Relaxed surfaces of CuPt3O4 (Pmmm)

Miller indices refer to the conventional cell with roughly a = 3.1 Å, b = 5.3 Å, c = 6.0 Å. A slab's termination, or an adsorbate's site, needn't be the most stable one. Unless it was free, the lattice is the bulk crystal's, which may come from another functional.

A (012) slab (6 Cu, 24 O and 18 Pt atoms), relaxed in RPBE:
48
Lattice="3.1474 0 0 0 24.8824 0 0 0 20.9456" pbc="T T F"
O 1.574 10.533 7.141
O 1.574 22.974 7.141
O 1.574 4.223 7.264
O 1.574 16.664 7.264
Pt 1.574 8.612 7.717
Pt 1.574 21.053 7.717
Cu 1.574 2.404 7.77
Pt 0 11.661 7.818
Cu 1.574 14.845 7.77
Pt 0 24.102 7.818
Pt 0 5.365 7.878
Pt 0 17.806 7.878
O 1.574 0.501 8.393
O 1.574 6.615 8.413
O 1.574 12.942 8.393
O 1.574 19.057 8.413
O 1.574 8.913 9.804
O 1.574 21.354 9.804
O 1.574 2.767 9.957
O 1.574 15.208 9.957
Pt 0 10.133 10.351
Pt 0 22.574 10.351
Pt 1.574 0.803 10.473
Cu 1.574 7.023 10.473
Pt 1.574 13.244 10.473
Cu 1.574 19.465 10.473
Pt 0 3.913 10.594
Pt 0 16.355 10.594
O 1.574 11.28 10.989
O 1.574 23.721 10.989
O 1.574 5.134 11.142
O 1.574 17.575 11.142
O 1.574 7.431 12.533
O 1.574 19.873 12.533
O 1.574 1.105 12.552
O 1.574 13.546 12.552
Pt 0 2.386 13.128
Pt 0 8.682 13.067
Pt 0 14.827 13.128
Pt 0 21.123 13.067
Pt 1.574 5.435 13.229
Cu 1.574 11.643 13.176
Pt 1.574 17.876 13.229
Cu 1.574 24.084 13.176
O 1.574 9.824 13.681
O 1.574 22.265 13.681
O 1.574 3.514 13.805
O 1.574 15.955 13.805

A (012) slab with O added as an adsorbate (12 Cu, 49 O and 36 Pt atoms, net moment 2 μB), relaxed in RPBE with the first 56 atoms held:
97
Lattice="6.2947 0 0 0 24.8824 0 0 0 20.9456" pbc="T T F"
O 1.574 10.532 5.892
O 4.721 10.532 5.892
O 1.574 22.974 5.892
O 4.721 22.974 5.892
O 1.574 4.224 6.008
O 4.721 4.224 6.008
O 1.574 16.665 6.008
O 4.721 16.665 6.008
Cu 1.574 2.405 6.515
Cu 4.721 2.405 6.515
Pt 1.574 8.612 6.468
Pt 4.721 8.612 6.468
Cu 1.574 14.846 6.515
Cu 4.721 14.846 6.515
Pt 1.574 21.053 6.468
Pt 4.721 21.053 6.468
Pt 0 5.365 6.624
Pt 3.147 5.365 6.624
Pt 0 11.661 6.568
Pt 3.147 11.661 6.568
Pt 0 17.806 6.624
Pt 3.147 17.806 6.624
Pt 0 24.102 6.568
Pt 3.147 24.102 6.568
O 1.574 0.501 7.142
O 4.721 0.501 7.142
O 1.574 12.942 7.142
O 4.721 12.942 7.142
O 1.574 6.614 7.161
O 4.721 6.614 7.161
O 1.574 19.056 7.161
O 4.721 19.056 7.161
O 1.574 8.912 8.556
O 4.721 8.912 8.556
O 1.574 21.353 8.556
O 4.721 21.353 8.556
O 1.574 2.767 8.706
O 4.721 2.767 8.706
O 1.574 15.208 8.706
O 4.721 15.208 8.706
Pt 0 10.133 9.104
Pt 3.147 10.133 9.104
Pt 0 22.574 9.104
Pt 3.147 22.574 9.104
Pt 1.574 0.803 9.223
Pt 4.721 0.803 9.223
Cu 1.574 7.023 9.223
Cu 4.721 7.023 9.223
Pt 1.574 13.244 9.223
Pt 4.721 13.244 9.223
Cu 1.574 19.465 9.223
Cu 4.721 19.465 9.223
Pt 0 3.914 9.342
Pt 3.147 3.914 9.342
Pt 0 16.355 9.342
Pt 3.147 16.355 9.342
O 1.574 11.282 9.734
O 4.721 11.282 9.734
O 1.574 23.721 9.741
O 4.721 23.721 9.741
O 1.638 5.134 9.913
O 4.657 5.134 9.913
O 1.574 17.577 9.892
O 4.72 17.577 9.892
O 1.6 1.118 11.294
O 4.695 1.118 11.294
O 1.524 7.505 11.259
O 4.771 7.505 11.259
O 1.58 13.574 11.296
O 4.715 13.574 11.296
O 1.571 19.886 11.278
O 4.724 19.886 11.278
Pt 0 2.381 11.834
Pt 3.147 2.455 11.815
Pt 3.147 8.732 11.806
Pt 0 8.799 11.772
Pt 0 21.14 11.813
Pt 3.147 21.133 11.815
Cu 1.634 11.706 11.942
Cu 4.661 11.706 11.942
Pt 0 14.85 11.877
Pt 3.147 14.855 11.875
Cu 1.618 24.098 11.928
Cu 4.676 24.098 11.928
Pt 1.351 5.508 11.991
Pt 4.944 5.508 11.991
Pt 1.569 17.894 11.976
Pt 4.725 17.894 11.976
O 1.596 9.892 12.424
O 4.698 9.892 12.424
O 1.579 22.278 12.431
O 4.716 22.278 12.431
O 1.526 3.542 12.494
O 4.769 3.542 12.494
O 1.572 15.976 12.556
O 4.723 15.976 12.556
O 0 6.047 13.377

A (012) slab with Cl added as an adsorbate (1 Cl, 12 Cu, 48 O and 36 Pt atoms, net moment 1.1 μB), relaxed in RPBE with the first 56 atoms held:
97
Lattice="6.2947 0 0 0 24.8824 0 0 0 20.9456" pbc="T T F"
O 1.574 10.532 5.892
O 4.721 10.532 5.892
O 1.574 22.974 5.892
O 4.721 22.974 5.892
O 1.574 4.224 6.008
O 4.721 4.224 6.008
O 1.574 16.665 6.008
O 4.721 16.665 6.008
Cu 1.574 2.405 6.515
Cu 4.721 2.405 6.515
Pt 1.574 8.612 6.468
Pt 4.721 8.612 6.468
Cu 1.574 14.846 6.515
Cu 4.721 14.846 6.515
Pt 1.574 21.053 6.468
Pt 4.721 21.053 6.468
Pt 0 5.365 6.624
Pt 3.147 5.365 6.624
Pt 0 11.661 6.568
Pt 3.147 11.661 6.568
Pt 0 17.806 6.624
Pt 3.147 17.806 6.624
Pt 0 24.102 6.568
Pt 3.147 24.102 6.568
O 1.574 0.501 7.142
O 4.721 0.501 7.142
O 1.574 12.942 7.142
O 4.721 12.942 7.142
O 1.574 6.614 7.161
O 4.721 6.614 7.161
O 1.574 19.056 7.161
O 4.721 19.056 7.161
O 1.574 8.912 8.556
O 4.721 8.912 8.556
O 1.574 21.353 8.556
O 4.721 21.353 8.556
O 1.574 2.767 8.706
O 4.721 2.767 8.706
O 1.574 15.208 8.706
O 4.721 15.208 8.706
Pt 0 10.133 9.104
Pt 3.147 10.133 9.104
Pt 0 22.574 9.104
Pt 3.147 22.574 9.104
Pt 1.574 0.803 9.223
Pt 4.721 0.803 9.223
Cu 1.574 7.023 9.223
Cu 4.721 7.023 9.223
Pt 1.574 13.244 9.223
Pt 4.721 13.244 9.223
Cu 1.574 19.465 9.223
Cu 4.721 19.465 9.223
Pt 0 3.914 9.342
Pt 3.147 3.914 9.342
Pt 0 16.355 9.342
Pt 3.147 16.355 9.342
O 1.573 11.282 9.734
O 4.721 11.282 9.734
O 1.573 23.721 9.74
O 4.721 23.721 9.74
O 1.523 5.13 9.931
O 4.772 5.131 9.931
O 1.574 17.577 9.892
O 4.721 17.577 9.892
O 1.557 1.112 11.289
O 4.738 1.111 11.289
O 1.612 7.51 11.253
O 4.682 7.51 11.253
O 1.569 13.574 11.296
O 4.725 13.574 11.296
O 1.575 19.886 11.277
O 4.719 19.886 11.277
Pt 0 2.441 11.799
Pt 3.147 2.39 11.822
Pt 0 8.74 11.805
Pt 3.147 8.801 11.766
Pt 0 21.132 11.816
Pt 3.147 21.137 11.814
Cu 1.525 11.708 11.946
Cu 4.77 11.708 11.946
Pt 0 14.855 11.874
Pt 3.147 14.85 11.877
Cu 1.546 24.093 11.927
Cu 4.749 24.093 11.927
Pt 1.738 5.507 11.962
Pt 4.557 5.507 11.962
Pt 1.578 17.894 11.976
Pt 4.717 17.894 11.976
O 1.556 9.894 12.43
O 4.739 9.893 12.43
O 1.571 22.275 12.435
O 4.724 22.274 12.435
O 1.602 3.534 12.479
O 4.693 3.534 12.479
O 1.575 15.975 12.557
O 4.719 15.975 12.557
Cl 3.147 5.958 13.893

A (012) slab with Cl added as an adsorbate (1 Cl, 12 Cu, 48 O and 36 Pt atoms, net moment 1.1 μB), relaxed in RPBE with the first 56 atoms held:
97
Lattice="6.2947 0 0 0 24.8824 0 0 0 20.9456" pbc="T T F"
O 1.574 10.532 5.892
O 4.721 10.532 5.892
O 1.574 22.974 5.892
O 4.721 22.974 5.892
O 1.574 4.224 6.008
O 4.721 4.224 6.008
O 1.574 16.665 6.008
O 4.721 16.665 6.008
Cu 1.574 2.405 6.515
Cu 4.721 2.405 6.515
Pt 1.574 8.612 6.468
Pt 4.721 8.612 6.468
Cu 1.574 14.846 6.515
Cu 4.721 14.846 6.515
Pt 1.574 21.053 6.468
Pt 4.721 21.053 6.468
Pt 0 5.365 6.624
Pt 3.147 5.365 6.624
Pt 0 11.661 6.568
Pt 3.147 11.661 6.568
Pt 0 17.806 6.624
Pt 3.147 17.806 6.624
Pt 0 24.102 6.568
Pt 3.147 24.102 6.568
O 1.574 0.501 7.142
O 4.721 0.501 7.142
O 1.574 12.942 7.142
O 4.721 12.942 7.142
O 1.574 6.614 7.161
O 4.721 6.614 7.161
O 1.574 19.056 7.161
O 4.721 19.056 7.161
O 1.574 8.912 8.556
O 4.721 8.912 8.556
O 1.574 21.353 8.556
O 4.721 21.353 8.556
O 1.574 2.767 8.706
O 4.721 2.767 8.706
O 1.574 15.208 8.706
O 4.721 15.208 8.706
Pt 0 10.133 9.104
Pt 3.147 10.133 9.104
Pt 0 22.574 9.104
Pt 3.147 22.574 9.104
Pt 1.574 0.803 9.223
Pt 4.721 0.803 9.223
Cu 1.574 7.023 9.223
Cu 4.721 7.023 9.223
Pt 1.574 13.244 9.223
Pt 4.721 13.244 9.223
Cu 1.574 19.465 9.223
Cu 4.721 19.465 9.223
Pt 0 3.914 9.342
Pt 3.147 3.914 9.342
Pt 0 16.355 9.342
Pt 3.147 16.355 9.342
O 1.574 11.282 9.734
O 4.721 11.282 9.734
O 1.574 23.721 9.74
O 4.721 23.722 9.74
O 1.574 5.13 9.897
O 4.721 5.125 9.928
O 1.574 17.577 9.892
O 4.721 17.577 9.892
O 4.721 7.51 11.246
O 1.574 1.119 11.292
O 4.721 1.124 11.29
O 1.574 7.497 11.261
O 1.574 13.572 11.297
O 4.721 13.574 11.296
O 1.574 19.888 11.277
O 4.721 19.888 11.276
Pt 0.001 2.43 11.816
Pt 3.146 2.43 11.816
Pt 0.001 8.761 11.784
Pt 3.146 8.761 11.784
Pt 0 21.14 11.812
Pt 3.147 21.14 11.812
Cu 1.574 11.701 11.944
Cu 4.721 11.704 11.94
Pt 0 14.852 11.874
Pt 3.147 14.852 11.874
Cu 1.574 24.101 11.927
Cu 4.721 24.102 11.927
Pt 1.574 5.499 11.956
Pt 4.721 5.523 11.976
Pt 1.574 17.895 11.975
Pt 4.721 17.895 11.974
O 1.574 9.886 12.427
O 4.721 9.889 12.417
O 1.574 22.28 12.429
O 4.721 22.28 12.429
O 4.721 3.544 12.479
O 1.574 3.559 12.482
O 1.574 15.976 12.554
O 4.721 15.976 12.554
Cl 4.721 6.129 14.178
